Relaxed structures: I-42d MgGeP2(001) on Fm-3m SnTe(100)

5 cells of MgGeP2(001) on 8 of SnTe(100), with [120] along [001]; the film is strained by −1.4% and −1.4% in the plane and +1.9% along its normal. The learned potential PET-MAD placed the film on the substrate, for up to three pairs of terminations. DFT then relaxed up to 6 Å on each side of the interface, with the rest of the substrate held and the rest of the film rigid, and the same atoms of each slab alone.

The interface (35 Ge, 35 Mg, 70 P, 56 Sn and 56 Te atoms), relaxed in r2SCAN+rVV10:
252
Lattice="8.9622 8.9622 0 -8.9622 8.9622 0 0 0 53.76" pbc="T T F"
Te 2.231 2.232 6.687
Te -2.25 6.713 6.687
Te 2.231 6.713 6.687
Te 6.712 6.713 6.687
Te -2.25 11.195 6.687
Te 2.231 11.195 6.687
Te 6.712 11.195 6.687
Te 2.231 15.676 6.687
Sn 0 0.02 6.791
Sn -4.481 4.501 6.791
Sn 0 4.501 6.791
Sn 4.481 4.501 6.791
Sn -4.481 8.982 6.791
Sn 0 8.982 6.791
Sn 4.481 8.982 6.791
Sn 0 13.463 6.791
Sn 2.232 2.244 9.709
Sn -2.249 6.725 9.709
Sn 2.232 6.725 9.709
Sn 6.713 6.725 9.709
Sn -2.249 11.206 9.709
Sn 2.232 11.206 9.709
Sn 6.713 11.206 9.709
Sn 2.232 15.687 9.709
Te -0.016 4.472 9.775
Te 4.465 4.472 9.775
Te -4.497 8.953 9.775
Te -0.016 8.953 9.775
Te 4.465 8.953 9.775
Te 8.946 8.953 9.775
Te -0.016 13.434 9.775
Te 4.465 13.434 9.775
Sn 0 0 13.009
Te -2.241 2.241 13.009
Te 2.24 2.24 13.009
Sn -4.481 4.481 13.009
Sn 0 4.481 13.009
Sn 4.481 4.481 13.009
Te -6.722 6.722 13.009
Te -2.24 6.722 13.009
Te 2.24 6.722 13.009
Te 6.722 6.722 13.009
Sn -4.481 8.962 13.009
Sn 0 8.962 13.009
Sn 4.481 8.962 13.009
Te -2.24 11.203 13.009
Te 2.24 11.203 13.009
Sn 0 13.443 13.009
Te 0 0 16.177
Sn -2.241 2.241 16.177
Sn 2.24 2.24 16.177
Te -4.481 4.481 16.177
Te 0 4.481 16.177
Te 4.481 4.481 16.177
Sn -6.722 6.722 16.177
Sn -2.24 6.722 16.177
Sn 2.24 6.722 16.177
Sn 6.722 6.722 16.177
Te -4.481 8.962 16.177
Te 0 8.962 16.177
Te 4.481 8.962 16.177
Sn -2.24 11.203 16.177
Sn 2.24 11.203 16.177
Te 0 13.443 16.177
Sn 0 0 19.346
Te -2.241 2.241 19.346
Te 2.24 2.24 19.346
Sn -4.481 4.481 19.346
Sn 0 4.481 19.346
Sn 4.481 4.481 19.346
Te -6.722 6.722 19.346
Te -2.24 6.722 19.346
Te 2.24 6.722 19.346
Te 6.722 6.722 19.346
Sn -4.481 8.962 19.346
Sn 0 8.962 19.346
Sn 4.481 8.962 19.346
Te -2.24 11.203 19.346
Te 2.24 11.203 19.346
Sn 0 13.443 19.346
Te 4.448 4.455 22.307
Sn 2.088 2.2 22.441
Te 0.002 4.51 22.439
Sn 2.128 6.719 22.387
Te -4.517 8.95 22.414
Te 0.003 8.962 22.429
Te 4.511 8.967 22.369
Sn 2.131 11.212 22.418
Te 0.013 13.394 22.415
Te 4.487 13.434 22.424
Te 0.006 17.905 22.434
Sn -2.351 6.698 22.526
Sn 6.53 6.68 22.466
Sn -2.347 11.217 22.492
Sn 6.692 11.178 22.578
Sn 2.246 15.636 22.599
Te -2.77 11.555 25.328
Te -2.541 6.915 25.433
Te 5.086 6.557 25.544
Te 6.445 10.952 25.56
Sn 3.287 8.685 25.864
Te 2.006 2.73 26.041
Sn -0.343 14.477 26.004
Te 2.475 15.368 26.049
Sn 0.036 0.576 26.072
Sn -4.497 9.234 26.146
Sn -0.788 9.564 26.132
Sn 3.244 12.505 26.089
Sn -2.013 4.47 27.042
Te 0.746 12.021 27.709
Te 0.348 6.842 27.85
Sn -3.52 14.013 27.931
P -2.557 9.579 28.031
P 0.807 2.015 28.153
P 4.656 13.113 28.173
P 2.519 8.018 28.3
P -1.287 15.324 28.309
Mg -5.332 6.438 29.024
Mg 0.31 4.289 29.314
Mg 7.173 8.7 29.435
Ge -6.726 9.479 29.377
Ge 5.727 11.33 29.446
Mg -3.325 11.541 29.36
Ge 3.796 6.46 29.527
Ge -1.58 8.16 29.532
Mg 1.917 10.126 29.56
Ge -0.058 13.811 29.598
P -3.313 7.123 30.629
P -1.751 3.734 30.719
P -5.348 10.911 30.69
P 1.804 14.621 30.684
P 2.107 5.397 30.757
P 5.372 7.539 30.826
P -8.622 9.113 30.767
P 0.001 9.181 30.878
P 3.889 10.937 30.857
P -1.605 12.667 30.861
Mg -4.306 9.064 32.033
Ge 2.89 3.667 32.105
Ge -2.544 5.444 32.087
Mg 1.05 7.24 32.139
Mg 2.804 12.786 32.119
Ge 1.002 16.319 32.109
Mg -0.708 1.96 32.163
Ge 4.554 9.183 32.212
Ge -0.792 10.925 32.202
Mg -2.597 14.595 32.165
P -6.167 8.059 33.443
P 1.134 2.994 33.494
P -4.291 4.77 33.481
P -0.838 6.255 33.47
P 2.854 8.35 33.515
P 6.371 9.868 33.497
P -2.526 10.136 33.493
P 0.991 11.658 33.48
P -4.391 13.434 33.49
P -0.69 15.528 33.492
Ge 0.142 4.627 34.835
Ge -5.235 6.419 34.835
Mg 3.729 6.42 34.832
Mg -1.649 8.213 34.832
Ge 7.312 8.211 34.835
Mg -7.026 10.005 34.832
Ge 1.935 10.004 34.835
Ge -3.443 11.796 34.835
Mg 5.521 11.798 34.832
Mg 0.144 13.59 34.832
P -0.016 0.205 36.179
P -1.493 3.676 36.181
P 1.776 5.582 36.179
P 5.677 7.261 36.181
P -3.601 7.375 36.179
P 0.299 9.053 36.181
P -5.078 10.845 36.181
P 3.569 10.96 36.179
P -1.808 12.752 36.179
P 2.092 14.43 36.181
Ge -0.754 1.939 37.531
Mg 2.83 3.733 37.526
Mg -2.547 5.526 37.526
Ge 1.039 7.317 37.531
Ge -4.339 9.109 37.531
Mg 4.622 9.111 37.526
Mg -0.755 10.903 37.526
Ge 2.831 12.694 37.531
Ge -2.546 14.486 37.531
Mg 1.038 16.28 37.526
P 0.985 2.676 38.877
P -4.392 4.469 38.877
P 4.676 4.785 38.877
P -0.701 6.578 38.877
P 2.777 8.053 38.877
P -6.078 8.37 38.877
P -2.6 9.846 38.877
P 6.469 10.163 38.877
P 1.092 11.955 38.877
P -0.808 15.223 38.877
Mg 0.144 4.628 40.225
Mg -5.234 6.42 40.225
Ge 3.727 6.419 40.227
Ge -1.65 8.211 40.227
Mg 7.313 8.213 40.225
Ge -7.028 10.004 40.227
Mg 1.936 10.005 40.225
Mg -3.441 11.798 40.225
Ge 5.519 11.796 40.227
Ge 0.142 13.589 40.227
P 2.074 5.476 41.549
P -3.303 7.268 41.549
P -8.68 9.06 41.549
P 3.867 10.853 41.549
P -1.511 12.645 41.549
P -1.786 3.752 41.599
P 5.383 7.337 41.599
P 0.006 9.129 41.599
P -5.371 10.922 41.599
P 1.798 14.506 41.599
Ge 2.831 3.752 42.875
Ge -2.546 5.544 42.875
Ge 4.624 9.129 42.875
Ge -0.754 10.921 42.875
Ge 1.039 16.299 42.875
Mg -0.772 1.87 42.988
Mg 1.02 7.247 42.988
Mg -4.357 9.04 42.988
Mg 2.813 12.625 42.988
Mg -2.565 14.417 42.988
P 1.133 2.971 44.252
P -4.245 4.764 44.252
P 2.925 8.348 44.252
P -2.452 10.141 44.252
P -0.66 15.518 44.252
P 4.469 4.521 44.368
P -0.908 6.314 44.368
P -6.286 8.106 44.368
P 6.261 9.899 44.368
P 0.884 11.691 44.368
Ge -0.302 4.332 45.409
Ge -5.679 6.125 45.409
Ge 6.868 7.917 45.409
Ge 1.49 9.71 45.409
Ge -3.887 11.502 45.409
Mg 3.964 6.643 45.813
Mg -1.413 8.436 45.813
Mg -6.791 10.228 45.813
Mg 5.756 12.021 45.813
Mg 0.379 13.813 45.813
P -1.06 3.183 47.077
P 6.11 6.767 47.077
P 0.732 8.56 47.077
P -4.645 10.352 47.077
P 2.525 13.937 47.077

The strained slab of I-42d MgGeP2(001) alone (35 Ge, 35 Mg and 70 P atoms), relaxed in r2SCAN+rVV10:
140
Lattice="8.9622 8.9622 0 -8.9622 8.9622 0 0 0 33.6" pbc="T T F"
P -3.207 9.428 7.334
P 0.315 2.196 7.413
P 2.049 7.41 7.399
P -1.684 15.079 7.641
P -2.965 4.222 7.982
Mg 0.4 4.525 8.383
Mg 7.369 8.556 8.487
Mg -3.258 11.581 8.565
Mg 2.102 9.52 8.728
Ge 5.899 11.017 8.845
Mg -4.85 5.76 8.858
Ge -2.029 8.629 8.936
Ge -0.297 14.09 8.949
Ge 3.371 6.734 8.981
Ge -7.364 10.404 8.978
P -1.783 4.04 9.853
P 5.309 7.497 9.972
P -0.078 9.226 10.035
P 3.839 10.864 10.025
P -5.396 11.069 9.986
P 1.752 14.557 9.951
P -8.686 8.976 10.14
P -1.594 12.61 10.135
P 1.994 5.364 10.161
P -3.372 7.26 10.194
Mg -0.921 1.941 11.251
Mg -2.691 14.542 11.327
Mg 0.894 7.294 11.373
Mg -4.479 9.172 11.385
Mg 2.702 12.664 11.372
Ge 2.772 3.686 11.523
Ge -2.606 5.525 11.517
Ge 4.471 9.12 11.451
Ge -0.803 10.903 11.486
Ge 1.036 16.227 11.475
P 0.929 2.933 12.747
P -0.792 15.495 12.748
P -4.404 4.746 12.766
P -0.875 6.263 12.828
P -6.236 8.06 12.815
P 2.748 8.327 12.78
P 6.268 9.852 12.76
P -2.587 10.138 12.774
P 0.927 11.646 12.814
P -4.453 13.439 12.812
Ge 0.062 4.614 14.138
Ge -5.315 6.406 14.138
Mg 3.649 6.408 14.136
Mg -1.729 8.2 14.136
Ge 7.232 8.199 14.138
Mg -7.106 9.992 14.136
Ge 1.854 9.991 14.138
Ge -3.523 11.784 14.138
Mg 5.441 11.785 14.136
Mg 0.064 13.577 14.136
P -0.096 0.192 15.482
P -1.573 3.663 15.485
P 1.696 5.57 15.482
P 5.597 7.248 15.485
P -3.681 7.362 15.482
P 0.219 9.04 15.485
P -5.158 10.833 15.485
P 3.489 10.947 15.482
P -1.889 12.739 15.482
P 2.012 14.418 15.485
Ge -0.834 1.927 16.835
Mg 2.75 3.721 16.83
Mg -2.627 5.513 16.83
Ge 0.958 7.304 16.835
Ge -4.419 9.096 16.835
Mg 4.542 9.098 16.83
Mg -0.835 10.89 16.83
Ge 2.751 12.681 16.835
Ge -2.627 14.474 16.835
Mg 0.958 16.268 16.83
P 0.905 2.663 18.181
P 4.596 4.773 18.181
P -0.781 6.565 18.181
P 2.697 8.041 18.181
P -6.158 8.357 18.181
P -2.68 9.833 18.181
P 6.389 10.15 18.181
P 1.012 11.942 18.181
P 4.49 13.418 18.181
P -0.888 15.21 18.181
Mg 0.064 4.615 19.529
Mg -5.314 6.408 19.529
Ge 3.647 6.406 19.531
Ge -1.73 8.199 19.531
Mg 7.233 8.2 19.529
Ge -7.108 9.991 19.531
Mg 1.856 9.992 19.529
Mg -3.521 11.785 19.529
Ge 5.439 11.784 19.531
Ge 0.062 13.576 19.531
P -1.866 3.739 20.902
P 1.994 5.463 20.853
P -3.383 7.255 20.853
P 5.303 7.324 20.902
P -8.76 9.048 20.853
P -0.074 9.116 20.902
P 3.787 10.84 20.853
P -5.451 10.909 20.902
P -1.591 12.633 20.853
P 1.718 14.494 20.902
Ge 2.751 3.739 22.179
Ge -2.626 5.531 22.179
Ge 4.544 9.116 22.179
Ge -0.834 10.909 22.179
Ge 0.959 16.286 22.179
Mg -0.852 1.857 22.292
Mg 0.94 7.235 22.292
Mg -4.437 9.027 22.292
Mg 2.732 12.612 22.292
Mg -2.645 14.404 22.292
P 1.053 2.958 23.555
P -4.325 4.751 23.555
P 2.845 8.336 23.555
P -2.532 10.128 23.555
P -0.74 15.506 23.555
P 4.389 4.509 23.672
P -0.989 6.301 23.672
P -6.366 8.094 23.672
P 6.181 9.886 23.672
P 0.804 11.678 23.672
Ge -0.382 4.32 24.713
Ge -5.76 6.112 24.713
Ge 6.787 7.904 24.713
Ge 1.41 9.697 24.713
Ge -3.967 11.489 24.713
Mg 3.884 6.631 25.117
Mg -1.494 8.423 25.117
Mg -6.871 10.215 25.117
Mg 5.676 12.008 25.117
Mg 0.299 13.8 25.117
P -1.14 3.17 26.381
P 6.029 6.755 26.381
P 0.652 8.547 26.381
P -4.725 10.339 26.381
P 2.445 13.924 26.381
